Relaxed surfaces of SiS5Sc4Ca2 (P2/m)

Miller indices refer to the conventional cell with roughly a = 6.6 Å, b = 3.8 Å, c = 9.4 Å, beta = 90.0°. A slab's termination, or an adsorbate's site, needn't be the most stable one. Unless it was free, the lattice is the bulk crystal's, which may come from another functional.

A (11-2) slab (8 Ca, 20 S, 16 Sc and 4 Si atoms), relaxed in r2SCAN:
48
Lattice="7.6242 0 0 3.8181 11.5187 0 0 0 23.2903" pbc="T T F"
Si 0.01 0.012 7.425
S 7.63 7.856 7.418
S 3.796 3.688 7.529
S 3.82 7.815 7.467
S 7.645 3.717 7.585
Ca 1.908 5.744 7.553
Ca 5.726 5.73 7.556
S 7.618 11.516 7.637
Sc 5.729 1.859 7.82
Sc 5.691 9.73 7.759
Sc 9.573 9.734 7.758
Sc 1.885 1.833 7.859
Ca 7.633 7.636 10.24
Sc 3.839 0.085 10.317
Sc 7.609 0.066 10.254
Sc 3.822 3.734 10.283
Sc 7.613 3.709 10.304
S 1.9 5.608 10.313
S 5.738 5.628 10.298
Ca 3.821 7.626 10.263
S 5.733 9.694 10.281
S 9.533 9.669 10.277
S 1.909 1.887 10.365
Si 5.719 1.897 10.37
Si 3.831 3.763 12.92
S 7.641 3.773 12.926
S 3.812 0.032 12.993
S 0.026 0.053 12.978
Sc 5.728 1.927 13.007
Sc 1.938 1.951 12.986
Sc 1.941 5.594 13.037
Sc 5.711 5.575 12.973
S 3.835 7.51 13.013
S 7.636 7.485 13.009
Ca 9.548 9.553 13.028
Ca 5.736 9.543 13.05
Sc 7.665 3.828 15.431
Sc 3.821 3.802 15.47
Sc 3.795 7.445 15.532
Sc 7.678 7.449 15.531
S 1.905 1.944 15.705
S 5.75 5.663 15.653
Ca 3.836 11.435 15.738
Ca 7.642 11.449 15.734
S 5.755 1.972 15.761
S 9.548 9.364 15.823
Si 1.916 5.648 15.865
S 5.739 9.323 15.872

A (101) slab (4 Ca, 10 S, 8 Sc and 2 Si atoms), relaxed in r2SCAN with the first 12 atoms held:
24
Lattice="3.8054 0 0 0 11.5325 0 0 0 23.3169" pbc="T T F"
S 1.903 5.906 10.248
Sc 0 7.794 10.221
Ca 0 3.872 10.308
S 1.903 9.638 10.308
S 1.903 1.837 10.369
Sc 0 11.482 10.395
S 0 7.793 12.922
Si 0 0 13.014
Ca 1.903 5.766 13.014
Sc 1.903 9.699 12.97
Sc 1.903 1.834 13.058
S 0 3.74 13.107
S 0 4.005 7.49
Si 0 7.758 7.484
Ca 1.903 1.96 7.615
Sc 1.903 5.915 7.707
S 0 11.471 7.651
Sc 1.903 9.605 7.793
Sc 0 0.032 15.524
Sc 0 3.682 15.574
Ca 0 7.684 15.704
S 1.903 1.892 15.824
S 1.903 9.714 15.799
S 1.903 5.552 15.871
